Relaxed crystal structures

CsCdBi (P63/mmc), relaxed in r2SCAN+rVV10:
{"group": "P6_3/mmc", "cell": {"a": 4.986, "c": 11.756}, "sites": [["Cs", "2a", 0, 0, 0], ["Cd", "2d", "1/3", "2/3", 0.75], ["Bi", "2c", "1/3", "2/3", 0.25]]}

CsHgBi (P4/nmm), relaxed in r2SCAN+rVV10:
{"group": "P4/nmm", "origin": 2, "cell": {"a": 5.224, "c": 8.55}, "sites": [["Cs", "2c", 0.25, 0.25, 0.6745], ["Hg", "2a", 0.75, 0.25, 0], ["Bi", "2c", 0.25, 0.25, 0.1882]]}

LiMgBi (F-43m), relaxed in r2SCAN+rVV10:
{"group": "F-43m", "cell": {"a": 6.479}, "sites": [["Mg", "4b", 0.5, 0.5, 0.5], ["Li", "4c", 0.25, 0.25, 0.25], ["Bi", "4a", 0, 0, 0]]}

CsHgBi (P-6m2), relaxed in r2SCAN+rVV10:
{"group": "P-6m2", "cell": {"a": 4.996, "c": 5.821}, "sites": [["Cs", "1a", 0, 0, 0], ["Hg", "1d", "1/3", "2/3", 0.5], ["Bi", "1f", "2/3", "1/3", 0.5]]}

CsHgBi (Cmcm), relaxed in r2SCAN+rVV10:
{"group": "Cmcm", "cell": {"a": 7.765, "b": 9.264, "c": 7.522}, "sites": [["Cs", "4c", 0, 0.6385, 0.25], ["Hg", "4a", 0, 0, 0], ["Bi", "4c", 0, 0.2211, 0.25]]}
